Relaxed surfaces of Zr3AlN (Cmcm)

Miller indices refer to the conventional cell with roughly a = 3.3 Å, b = 11.4 Å, c = 8.9 Å. A slab's termination, or an adsorbate's site, needn't be the most stable one. Unless it was free, the lattice is the bulk crystal's, which may come from another functional.

A (130) slab (10 Al, 10 N and 30 Zr atoms), relaxed in PBEsol:
50
Lattice="7.6048 0 0 0 8.9396 0 0 0 26.2698" pbc="T T F"
Al 2.101 6.705 7.572
Zr 7.476 4.834 7.913
Zr 4.984 6.705 7.926
Zr 7.476 8.575 7.913
N 5.388 0.014 8.127
N 5.388 4.456 8.127
Zr 3.268 0.378 8.472
Al 1.021 2.235 8.464
Zr 3.268 4.091 8.472
Zr 5.779 2.235 8.597
Al 0.009 6.705 10.005
Zr 2.874 6.705 10.311
Zr 5.42 4.866 10.405
Zr 5.42 8.543 10.405
N 3.207 0.017 10.628
N 3.207 4.452 10.628
Zr 1.001 0.412 10.853
Zr 3.625 2.235 10.935
Zr 1.001 4.057 10.853
Al 6.422 2.235 11.316
Al 5.355 6.705 12.585
Zr 3.174 4.831 12.819
Zr 0.626 6.705 12.796
Zr 3.174 8.579 12.819
N 1.01 0 13.135
N 1.01 4.47 13.135
Zr 6.452 0.361 13.451
Zr 1.395 2.235 13.474
Zr 6.452 4.109 13.451
Al 4.271 2.235 13.685
Al 3.203 6.705 14.954
Zr 6 6.705 15.334
Zr 1.02 4.882 15.416
Zr 1.02 8.527 15.416
N 6.419 4.487 15.642
N 6.419 8.922 15.642
Zr 4.205 0.397 15.864
Zr 4.205 4.073 15.864
Zr 6.751 2.235 15.959
Al 2.011 2.235 16.265
Zr 3.846 6.705 17.672
Zr 6.357 4.848 17.798
Al 0.999 6.705 17.806
Zr 6.357 8.561 17.798
N 4.237 4.483 18.143
N 4.237 8.926 18.143
Zr 4.642 2.235 18.344
Zr 2.15 0.364 18.356
Zr 2.15 4.105 18.356
Al 7.525 2.235 18.698

A (011) slab (6 Al, 6 N and 18 Zr atoms), relaxed in PBEsol:
30
Lattice="3.3383 0 0 0 14.5241 0 0 0 24.9488" pbc="T T F"
Zr 0 13.54 7.679
Zr 1.669 10.962 7.835
Zr 0 3.079 8.512
N 1.669 4.488 8.891
Al 1.669 8.249 8.929
Al 1.669 0.844 8.988
N 0 11.793 9.008
Zr 0 5.856 9.458
Zr 1.669 12.7 10.202
Zr 0 10.057 10.467
Zr 1.669 3.529 11.036
Zr 0 0.837 11.292
Zr 1.669 7.665 11.812
Al 0 5.39 12.383
N 1.669 1.76 12.474
N 0 9.022 12.474
Al 0 12.653 12.566
Zr 1.669 10.378 13.137
Zr 0 2.683 13.657
Zr 1.669 14.514 13.912
Zr 0 7.987 14.482
Zr 1.669 5.344 14.746
Zr 0 12.187 15.491
N 0 6.25 15.941
Al 1.669 2.676 15.96
Al 1.669 9.794 16.02
N 1.669 13.555 16.058
Zr 0 0.44 16.437
Zr 1.669 7.081 17.114
Zr 0 4.503 17.27

A (001) slab (4 Al, 4 N and 12 Zr atoms), relaxed in PBEsol with the first 10 atoms held:
20
Lattice="3.3383 0 0 1.6692 5.7235 0 0 0 31.0157" pbc="T T F"
Al 3.338 2.889 11.97
Zr 1.669 5.22 11.97
Zr 1.669 1.448 13.833
N 0 0 14.205
Zr 3.338 4.276 14.576
Zr 3.338 0.503 16.44
Al 1.669 2.834 16.44
Zr 3.338 4.276 18.303
N 0 0 18.674
Zr 1.669 1.448 19.046
Al 1.669 2.82 7.417
Zr 3.338 0.449 7.624
Zr 3.338 4.232 9.355
N 1.669 5.712 9.76
Zr 1.669 1.434 10.117
Al 3.338 2.863 20.923
Zr 1.669 5.206 20.896
Zr 1.669 1.373 22.748
N 1.669 5.654 23.204
Zr 3.338 4.239 23.44

A (132) slab (10 Al, 10 N and 30 Zr atoms), relaxed in PBEsol:
50
Lattice="7.6048 0 0 -3.2085 10.255 0 0 0 25.3731" pbc="T T F"
Al 3.236 1.691 7.724
Zr 0.424 1.853 7.75
Zr 4.172 8.834 7.998
N -0.007 3.899 8.323
Zr 2.136 4.317 8.355
Zr 5.421 3.467 8.49
N 2.213 9.013 8.514
Al 4.398 6.139 8.826
Zr 0.07 9.208 8.787
Zr -0.395 5.941 9.185
Zr 5.787 0.63 9.604
Al 1.021 0.367 9.971
Zr 2.217 7.547 10.067
Zr 3.175 2.198 10.547
N 5.372 2.69 10.523
Zr -0.018 3.135 10.511
N 0.028 7.769 10.468
Zr -2.162 7.952 10.896
Al 2.181 4.881 11.091
Zr 5.039 4.805 11.305
Zr 0.385 9.58 11.867
Al 3.249 9.466 12.04
Zr -0.014 6.36 12.265
Zr 5.388 1.906 12.584
N 3.208 1.434 12.687
N 5.407 6.562 12.687
Zr 1.028 0.962 12.789
Zr 3.223 6.764 13.109
Al -0.041 3.657 13.333
Zr 2.824 3.543 13.506
Zr -1.83 8.318 14.068
Al 1.028 8.243 14.282
Zr 5.371 5.172 14.477
Zr 3.242 0.671 14.826
N 1.045 0.179 14.85
N 3.18 5.354 14.905
Zr 3.226 9.989 14.862
Zr 0.992 5.577 15.306
Al 5.396 2.502 15.402
Zr 0.63 2.239 15.769
Zr 3.604 7.183 16.188
Al -1.19 6.984 16.547
Zr 3.139 3.916 16.586
N 0.996 4.111 16.859
Zr -2.213 9.656 16.883
Zr 1.073 8.807 17.018
N 3.216 9.225 17.05
Zr -0.964 4.289 17.375
Zr 5.993 1.015 17.623
Al 3.181 1.177 17.649

A (131) slab (10 Al, 10 N and 30 Zr atoms), relaxed in PBEsol with the first 19 atoms held:
50
Lattice="7.6048 0 0 2.1982 9.2859 0 0 0 26.5623" pbc="T T F"
N 5.407 7.926 11.414
Zr 3.218 8.202 11.806
Zr 3.587 0.702 12.338
Zr 5.397 3.383 12.432
Al 6.441 0.627 12.606
N 3.208 2.943 12.623
Al 7.581 5.26 12.641
Zr 1.02 2.504 12.814
Zr 2.83 5.185 12.909
Zr 5.397 6.971 13.44
N 3.208 7.247 13.833
Zr 8.625 7.522 14.225
Zr 1.389 0.022 14.756
Zr 3.199 2.703 14.851
N 1.01 2.264 15.042
Al 6.441 9.233 15.024
Al 5.383 4.58 15.059
Zr 6.427 1.824 15.233
Zr 8.236 4.505 15.328
Zr 8.043 2.195 7.696
Zr 2.123 4.723 7.731
Al 3.25 2.036 7.754
N 7.577 4.312 7.801
Al 4.322 6.634 7.836
Zr 5.416 3.932 8.09
Zr 7.202 6.488 8.192
Zr 2.102 8.316 8.676
N 7.6 8.529 9.055
Zr 5.434 8.892 9.393
Zr 5.784 1.35 9.781
Zr 7.595 4.048 10.111
Al 1.022 1.279 10.22
N 5.388 3.617 10.237
Al 2.175 5.952 10.237
Zr 3.192 3.181 10.373
Zr 5.051 5.873 10.51
Zr 7.601 7.635 11.091
Zr 3.212 6.265 15.927
N 8.626 6.578 16.259
Zr 6.415 6.898 16.6
Zr 9.046 8.643 17.126
Zr 0.984 2.056 17.24
Al 4.272 8.608 17.437
N 6.447 1.54 17.512
Zr 4.324 1.153 17.567
Zr 6.059 3.768 17.583
Al 3.209 3.846 17.715
Zr 8.527 5.613 18.187
N 6.411 5.708 18.517
Zr 4.477 6.169 18.846

A (152) slab (12 Al, 12 N and 36 Zr atoms), relaxed in PBEsol:
60
Lattice="10.1198 0 0 -4.6136 9.7044 0 0 0 24.6708" pbc="T T F"
Zr 0.253 2.025 7.71
Zr 7.9 3.883 7.745
Al -3.141 6.662 7.714
N -0.094 4.148 8.003
Zr 0.636 9.467 8.031
Zr 4.724 8.624 8.102
N 2.682 9.03 8.192
Al 2.942 1.595 8.341
Zr 2.056 4.359 8.487
Zr -0.415 6.3 8.555
Al 4.508 5.934 9.155
Zr 7.713 1.207 9.257
Zr 5.17 3.07 9.366
N 0.013 8.221 9.69
Zr -2.208 8.691 9.651
N 7.356 3.391 9.765
Zr 2.234 7.659 9.772
Al 0.221 0.75 10.161
Zr -0.572 3.634 10.206
Zr 7.14 5.584 10.335
Zr 4.917 0.414 10.983
Zr 2.395 2.411 11.077
Al 1.624 5.213 11.093
Zr 5.173 7.902 11.318
N 4.61 2.636 11.45
N -2.743 7.52 11.484
Zr -0.553 7.077 11.566
Al 7.613 0.012 11.827
Zr 6.807 2.89 11.849
Zr 4.349 4.879 11.908
Zr -0.333 1.671 12.822
Al -1.139 4.55 12.844
Zr -2.489 9.387 12.763
Zr 2.413 7.189 13.105
N 1.864 1.925 13.22
N 4.603 6.746 13.187
Zr 6.807 6.364 13.353
Zr 4.079 2.151 13.594
Al 0.236 9.053 13.578
Zr 1.557 4.148 13.688
Zr 4.841 8.682 14.336
Zr 7.046 0.928 14.465
Al 6.253 3.812 14.51
N 9.238 1.171 14.906
Zr -0.374 6.607 14.898
Zr 4.068 5.575 15.02
N 1.847 6.045 14.981
Zr 1.304 1.492 15.304
Zr -1.239 3.354 15.414
Al -2.648 8.332 15.516
Zr 2.275 7.966 16.116
Zr 4.418 0.203 16.184
Al 3.532 2.967 16.33
N -0.822 5.236 16.478
Zr 1.224 4.799 16.639
Zr 7.256 5.642 16.569
N 6.568 0.413 16.667
Zr 8.694 0.679 16.926
Zr 6.222 2.537 16.961
Al 5.002 7.604 16.957

A (112) slab (16 Al, 16 N and 48 Zr atoms), relaxed in PBEsol:
80
Lattice="11.1577 0 0 -1.9976 11.7553 0 0 0 25.4181" pbc="T T F"
N 9.085 0.667 7.917
N 3.573 0.863 7.92
Al -0.297 3.889 8.172
Al -1.302 9.523 8.215
Zr 2.223 2.316 8.313
Zr 1.186 8.17 8.378
Zr 5.375 1.381 8.691
Zr 8.448 2.392 8.715
Zr 10.919 0.412 8.829
Zr 4.381 7.229 8.82
Zr 7.335 8.241 8.77
Zr 6.828 5.293 9.043
Zr 9.872 6.408 9.003
Zr 5.908 11.153 8.966
Zr 0.839 11.247 9.268
Al 4.329 4.004 9.411
Zr 1.792 5.459 9.44
Al 3.386 9.827 9.398
N 1.585 1.231 10.053
N 7.196 1.187 10.087
N 0.544 7.141 10.15
N 6.14 7.062 10.163
Al 7.966 10.214 10.716
Zr 0.266 2.9 10.824
Al 8.964 4.372 10.773
Zr -0.716 8.794 10.927
Zr 6.451 2.979 11.238
Zr 3.379 2.036 11.3
Zr 2.399 7.889 11.279
Zr 5.454 8.856 11.303
Zr 5.863 0.046 11.504
Zr 8.95 1.016 11.541
Zr 7.948 6.933 11.525
Zr 4.844 5.912 11.554
Zr 0.899 0.164 11.912
Zr -0.13 6.067 11.969
Al 2.338 4.589 12.095
Al 1.39 10.468 12.052
N 5.179 1.824 12.677
N 10.762 1.814 12.671
N 4.152 7.706 12.741
N 9.727 7.715 12.747
Al 6.993 4.94 13.323
Zr 9.461 3.462 13.449
Al 5.944 10.816 13.366
Zr 8.432 9.366 13.506
Zr 1.383 2.596 13.893
Zr 4.487 3.617 13.864
Zr 0.381 8.513 13.877
Zr 3.467 9.483 13.914
Zr 3.877 0.673 14.115
Zr 6.932 1.64 14.139
Zr 5.952 7.493 14.118
Zr 2.879 6.55 14.18
Zr 10.047 0.735 14.492
Al 0.367 5.158 14.645
Zr 9.065 6.629 14.595
Al -0.633 11.071 14.702
N 8.787 2.388 15.268
N 3.19 2.467 15.255
N 2.135 8.342 15.331
N 7.746 8.298 15.365
Zr 7.539 4.07 15.978
Al 5.002 5.525 16.007
Al 3.947 11.458 16.02
Zr 6.494 10.037 16.15
Zr 10.616 3.121 16.416
Zr 2.502 4.236 16.375
Zr 1.425 10.132 16.452
Zr 1.995 1.288 16.648
Zr 4.95 2.3 16.598
Zr 9.569 9.117 16.589
Zr 0.882 7.137 16.703
Zr 3.956 8.148 16.727
Zr 8.145 1.359 17.04
Zr 7.108 7.213 17.105
Al 10.633 0.006 17.204
Al 9.628 5.64 17.247
N 5.758 8.667 17.499
N 0.246 8.862 17.501

A (113) slab (20 Al, 20 N and 60 Zr atoms), relaxed in PBEsol:
100
Lattice="5.9619 0 0 -0.354 26.2567 0 0 0 25.9114" pbc="T T F"
N 5.551 26.051 7.909
Zr 1.442 9.368 8.114
Zr 2.592 6.403 8.151
Zr 5.329 19.507 8.167
Zr 4.172 22.431 8.165
Al 4.546 8.617 8.529
Al 1.331 21.676 8.538
Al 3.207 2.131 8.575
Al -0.004 15.135 8.571
Zr 3.738 25.554 8.616
Zr 3.796 11.356 8.714
Zr 0.919 12.39 8.655
Zr 0.573 24.461 8.661
N 0.967 5.401 8.81
N 3.703 18.485 8.826
Zr 5.109 4.34 9.134
Zr 1.893 17.431 9.136
Zr 0.486 1.372 9.151
Zr 3.196 14.477 9.278
N 1.907 10.763 9.74
N 4.681 23.904 9.751
Zr 0.437 7.109 10.106
Zr 3.186 20.202 10.128
Zr 1.935 4.14 10.234
Zr 4.696 17.229 10.231
N 0.032 3.047 10.706
Al 3.744 6.325 10.733
N 2.783 16.156 10.719
Al 0.533 19.421 10.748
Zr 2.828 9.055 10.813
Zr 0.001 10.181 10.756
Al 5.066 12.935 10.764
Zr 5.588 22.152 10.838
Zr 2.792 23.294 10.8
Al 1.867 26.038 10.767
Zr 4.15 1.905 11.256
Zr 0.93 15.048 11.327
Zr 2.363 12.217 11.397
Zr 5.154 25.301 11.467
N 0.95 8.45 11.885
N 3.707 21.558 11.903
Zr 5.51 4.673 12.277
Zr 2.319 17.78 12.298
Zr 0.924 1.826 12.402
Zr 3.709 14.95 12.408
Al 2.804 3.984 12.929
Zr 1.892 6.726 12.944
Zr 5.054 7.815 12.948
N 5.027 0.697 12.956
Al 4.129 10.546 12.959
N 1.869 13.825 12.956
Al 5.571 17.104 12.953
Zr 4.646 19.835 12.964
Zr 1.847 20.924 12.967
Al 0.935 23.666 12.983
Zr 0.029 12.7 13.503
Zr 2.814 25.824 13.509
Zr 1.42 9.87 13.613
Zr 4.191 22.977 13.635
N 0.031 6.092 14.008
N 2.789 19.2 14.026
Zr 4.547 2.349 14.444
Zr 1.375 15.433 14.514
Zr 2.808 12.602 14.585
Zr 5.55 25.745 14.656
Al 1.872 1.612 15.144
Zr 0.946 4.356 15.111
Zr 4.112 5.498 15.074
Al 4.635 14.715 15.148
Zr 0.911 18.595 15.099
Al 3.205 8.229 15.163
N 0.956 11.494 15.193
Zr 3.738 17.469 15.155
Al -0.005 21.324 15.179
N 3.706 24.603 15.205
Zr 5.005 10.421 15.681
Zr 1.804 23.51 15.678
Zr 0.552 7.448 15.784
Zr 3.302 20.541 15.805
N 5.019 3.746 16.161
N 1.831 16.887 16.171
Zr 0.542 13.173 16.633
Zr 3.606 0.021 16.76
Zr 1.846 10.219 16.776
Zr 4.592 23.31 16.778
N 0.036 9.164 17.085
N 2.771 22.249 17.101
Zr -0.057 16.294 17.197
Zr 0.001 2.096 17.295
Zr 3.165 3.189 17.251
Al 3.742 12.515 17.34
Zr 2.819 15.26 17.256
Al 0.532 25.519 17.337
Al 2.407 5.974 17.373
Al 5.154 19.032 17.383
Zr 5.528 5.219 17.747
Zr 4.371 8.143 17.744
Zr 2.296 18.282 17.797
Zr 1.146 21.247 17.761
N 4.149 1.598 18.002

A (110) slab (8 Al, 8 N and 24 Zr atoms), relaxed in PBEsol:
40
Lattice="5.9619 0 0 0 8.9396 0 0 0 27.0088" pbc="T T F"
Zr 0.868 4.892 7.733
Zr 0.868 8.517 7.733
Al 2.126 2.235 7.895
Zr 4.529 6.705 8.62
N 5.092 4.507 8.759
N 5.092 8.903 8.759
Zr 5.416 2.235 8.852
Al 1.871 6.705 9.545
Zr 3.182 0.352 9.821
Zr 3.182 4.118 9.821
Zr 0.016 4.878 10.792
Zr 0.016 8.531 10.792
Al 1.321 2.235 11.049
Zr 3.625 6.705 11.753
N 4.097 0.001 11.899
N 4.097 4.469 11.899
Zr 4.574 2.235 11.976
Al 0.948 6.705 12.779
Zr 2.247 0.394 13.085
Zr 2.247 4.076 13.085
Zr 5.004 4.864 13.924
Zr 5.004 8.546 13.924
Al 0.341 2.235 14.229
Zr 2.676 6.705 15.033
N 3.154 -0.001 15.11
N 3.154 4.471 15.11
Zr 3.626 2.235 15.256
Al 5.93 6.705 15.96
Zr 1.273 0.409 16.217
Zr 1.273 4.061 16.217
Zr 4.069 4.821 17.188
Zr 4.069 8.588 17.188
Al 5.38 2.235 17.464
N 2.158 0.037 18.25
N 2.158 4.433 18.25
Zr 1.835 6.705 18.157
Zr 2.722 2.235 18.388
Al 5.125 6.705 19.113
Zr 0.421 0.422 19.276
Zr 0.421 4.047 19.276

A (010) slab (6 Al, 6 N and 18 Zr atoms), relaxed in PBEsol:
30
Lattice="3.3383 0 0 0 8.9396 0 0 0 32.1152" pbc="T T F"
Al 0 2.235 7.626
Zr 0 4.951 8.953
Zr 0 8.458 8.953
Zr 1.669 2.235 9.835
N 1.669 4.496 10.306
N 1.669 8.913 10.306
Zr 1.669 6.705 10.921
Zr 0 0.371 11.772
Zr 0 4.099 11.772
Al 1.669 2.235 13.222
Al 0 6.705 13.213
Zr 1.669 4.839 14.612
Zr 1.669 8.571 14.612
Zr 0 2.235 15.551
N 0 0 16.058
N 0 4.47 16.058
Zr 0 6.705 16.564
Zr 1.669 0.369 17.503
Zr 1.669 4.101 17.503
Al 0 2.235 18.903
Al 1.669 6.705 18.893
Zr 0 4.841 20.343
Zr 0 8.568 20.343
Zr 1.669 2.235 21.194
N 1.669 0.026 21.809
N 1.669 4.443 21.809
Zr 1.669 6.705 22.28
Zr 0 0.481 23.163
Zr 0 3.988 23.163
Al 0 6.705 24.49

A (131) slab (20 Al, 20 N and 60 Zr atoms), relaxed in PBEsol:
100
Lattice="9.5426 0 0 -3.5036 14.8006 0 0 0 27.0938" pbc="T T F"
N 0.164 0.458 7.786
Zr -0.339 2.36 7.967
Zr -2.015 9.676 8.039
Zr 2.078 0.144 8.504
Al 0.974 4.813 8.648
Zr 3.311 6.441 8.636
Zr 0.343 7.57 8.624
Al -0.786 12.17 8.607
Zr 1.551 13.834 8.623
N 4.147 1.016 8.695
Al 5.666 4.67 8.701
N 2.396 8.413 8.69
Al 3.893 12.033 8.69
Zr 1.494 10.405 8.935
Zr 3.204 3.005 8.953
Zr 6.181 1.89 9.098
Zr 4.464 9.268 9.093
Zr 5.081 14.601 9.417
Zr 6.839 7.205 9.593
N 8.34 2.002 9.89
N 6.601 9.38 9.939
Zr 8.138 4.211 10.333
Zr 6.392 11.573 10.298
Zr -0.817 9.466 10.818
Zr 0.912 2.107 10.862
Zr 3.945 0.944 10.995
Zr 2.211 8.344 11.003
N 3 2.984 11.144
N 1.256 10.39 11.125
Al -2.039 14.116 11.108
Al 2.773 14.052 11.133
Al 4.529 6.639 11.156
Al -0.257 6.706 11.179
Zr 2.093 5.032 11.31
Zr 0.334 12.419 11.278
Zr 5.118 3.827 11.408
Zr 3.375 11.233 11.395
Zr 7.451 1.774 11.947
Zr 5.695 9.174 11.957
N 7.208 3.967 12.345
N 5.459 11.378 12.323
Zr 6.946 6.159 12.732
Zr 5.211 13.566 12.724
Zr -1.992 11.481 13.244
Zr -0.233 4.076 13.27
Zr 1.024 10.327 13.333
Zr 2.789 2.934 13.366
Al 0.346 1.276 13.516
Al -1.403 8.669 13.501
N 0.097 12.358 13.532
Al 5.109 1.237 13.578
N 1.855 4.955 13.562
Al 3.354 8.643 13.593
Zr -0.838 14.378 13.727
Zr 0.927 6.985 13.761
Zr 2.184 13.237 13.823
Zr 3.943 5.831 13.85
Zr 6.283 3.747 14.37
Zr 4.548 11.154 14.362
N 4.286 13.346 14.749
N 6.035 5.935 14.771
Zr 7.547 0.738 15.147
Zr 5.798 8.138 15.137
Zr -1.423 6.079 15.699
Zr -3.166 13.485 15.685
Zr 1.618 4.894 15.816
Zr -0.141 12.281 15.784
Al 2.209 10.607 15.915
Al 6.965 10.673 15.938
N -1.048 14.329 15.95
Al 3.991 3.197 15.986
Al 8.721 3.261 15.96
N 0.696 6.923 15.969
Zr 1.51 1.569 16.099
Zr -0.259 8.969 16.091
Zr 4.543 0.405 16.232
Zr 2.769 7.846 16.276
Zr 5.102 5.739 16.796
Zr 3.356 13.101 16.761
N 6.657 0.51 17.204
N 4.893 7.933 17.155
Zr 4.655 10.107 17.501
Zr 6.413 2.712 17.677
Zr 8.817 0.622 17.996
Zr 7.03 8.045 18
Zr -1.253 14.307 18.14
Zr 0.457 6.908 18.159
N 1.308 1.496 18.399
Al 7.601 5.28 18.403
N -0.445 8.9 18.404
Al 0.977 12.5 18.446
Al 5.828 12.643 18.393
Zr 0.401 3.479 18.471
Al 2.738 5.143 18.487
Zr 1.608 9.743 18.47
Zr -1.359 10.871 18.457
Zr 3.377 2.369 18.59
Zr 5.794 0.152 19.126
Zr 3.966 7.637 19.055
N 5.291 2.054 19.308

A (150) slab (12 Al, 12 N and 36 Zr atoms), relaxed in PBEsol:
60
Lattice="8.9396 0 0 0 10.1198 0 0 0 25.4299" pbc="T T F"
Al 2.235 5.442 7.574
Zr 6.705 1.206 7.826
Zr 0.411 3.071 7.85
Zr 4.059 3.071 7.85
N 0.059 0.952 7.996
N 4.411 0.952 7.996
Zr 4.83 8.968 8.277
Zr 8.579 8.968 8.277
Al 6.705 6.697 8.524
Zr 2.235 0.676 8.557
Al 2.235 7.945 9.01
Zr 6.705 3.88 9.488
Zr 0.385 5.849 9.692
Zr 4.084 5.849 9.692
N 0.002 3.655 9.894
N 4.467 3.655 9.894
Zr 4.849 1.451 10.227
Zr 8.561 1.451 10.227
Zr 2.235 3.346 10.316
Al 6.705 9.367 10.333
Al 2.235 0.697 11.348
Zr 6.705 6.678 11.389
Zr 0.418 8.583 11.454
Zr 4.051 8.583 11.454
N 0.008 6.412 11.801
N 4.462 6.412 11.801
Zr 4.834 4.203 12.02
Zr 8.576 4.203 12.02
Zr 2.235 6.094 12.241
Al 6.705 2.044 12.292
Al 2.235 3.388 13.138
Zr 6.705 9.457 13.189
Zr 0.364 1.228 13.41
Zr 4.106 1.228 13.41
N 4.478 9.139 13.628
N 8.932 9.139 13.628
Zr 4.888 6.968 13.976
Zr 8.521 6.968 13.976
Zr 2.235 8.873 14.041
Al 6.705 4.734 14.082
Zr 6.705 2.085 15.114
Al 2.235 6.184 15.097
Zr 0.379 3.98 15.203
Zr 4.091 3.98 15.203
N 4.472 1.776 15.536
N 8.937 1.776 15.536
Zr 4.855 9.702 15.738
Zr 8.554 9.702 15.738
Zr 2.235 1.551 15.942
Al 6.705 7.606 16.419
Zr 6.705 4.755 16.872
Al 2.235 8.854 16.906
Zr 0.361 6.583 17.153
Zr 4.109 6.583 17.153
N 4.529 4.48 17.434
N 8.88 4.48 17.434
Zr 4.881 2.36 17.58
Zr 8.528 2.36 17.58
Zr 2.235 4.225 17.604
Al 6.705 10.109 17.856
